Relaxed crystal structures

LaPtGe (I41md), relaxed in r2SCAN+rVV10:
{"group": "I4_1md", "cell": {"a": 4.268, "c": 15.008}, "sites": [["La", "4a", 0, 0, 0], ["Pt", "4a", 0, 0, 0.4149], ["Ge", "4a", 0, 0, 0.5809]]}

LaPtPb (P-62m), relaxed in r2SCAN+rVV10:
{"group": "P-62m", "cell": {"a": 7.809, "c": 4.186}, "sites": [["La", "3f", 0.5892, 0, 0], ["Pb", "3g", 0.2535, 0, 0.5], ["Pt", "1a", 0, 0, 0], ["Pt", "2d", "1/3", "2/3", 0.5]]}

LaNiSi (P4/nmm), relaxed in r2SCAN+rVV10:
{"group": "P4/nmm", "origin": 2, "cell": {"a": 4.14, "c": 6.94}, "sites": [["La", "2c", 0.25, 0.25, 0.6876], ["Ni", "2a", 0.75, 0.25, 0], ["Si", "2c", 0.25, 0.25, 0.1652]]}

LaNiGe (P4/nmm), relaxed in r2SCAN+rVV10:
{"group": "P4/nmm", "origin": 2, "cell": {"a": 4.258, "c": 6.817}, "sites": [["La", "2c", 0.25, 0.25, 0.6934], ["Ni", "2a", 0.75, 0.25, 0], ["Ge", "2c", 0.25, 0.25, 0.1803]]}

AcNiSi (P4/nmm), relaxed in r2SCAN+rVV10:
{"group": "P4/nmm", "origin": 2, "cell": {"a": 4.185, "c": 7.458}, "sites": [["Ac", "2c", 0.25, 0.25, 0.6929], ["Ni", "2a", 0.75, 0.25, 0], ["Si", "2c", 0.25, 0.25, 0.1478]]}

AcPtSi (P4/nmm), relaxed in r2SCAN+rVV10:
{"group": "P4/nmm", "origin": 2, "cell": {"a": 4.396, "c": 7.304}, "sites": [["Ac", "2c", 0.25, 0.25, 0.6791], ["Pt", "2a", 0.75, 0.25, 0], ["Si", "2c", 0.25, 0.25, 0.1722]]}

AcNiGe (P4/nmm), relaxed in r2SCAN+rVV10:
{"group": "P4/nmm", "origin": 2, "cell": {"a": 4.325, "c": 7.165}, "sites": [["Ac", "2c", 0.25, 0.25, 0.6931], ["Ni", "2a", 0.75, 0.25, 0], ["Ge", "2c", 0.25, 0.25, 0.1653]]}

YbPtGe (Pnma), relaxed in r2SCAN+rVV10:
{"group": "Pnma", "cell": {"a": 6.949, "b": 4.361, "c": 7.456}, "sites": [["Yb", "4c", 0.0049, 0.25, 0.7023], ["Pt", "4c", 0.2965, 0.25, 0.4129], ["Ge", "4c", 0.1886, 0.25, 0.0859]]}

LaNiSi (P4/nmm), no spin, relaxed in r2SCAN+rVV10:
{"group": "P4/nmm", "origin": 2, "cell": {"a": 4.139, "c": 6.942}, "sites": [["La", "2c", 0.25, 0.25, 0.6876], ["Ni", "2a", 0.75, 0.25, 0], ["Si", "2c", 0.25, 0.25, 0.165]]}

LaNiSi (Cmce), relaxed in r2SCAN+rVV10:
{"group": "Cmce", "cell": {"a": 8.888, "b": 7.477, "c": 7.433}, "sites": [["La", "8d", 0.1942, 0, 0], ["Ni", "8f", 0, 0.1194, 0.3777], ["Si", "8f", 0, 0.1755, 0.673]]}
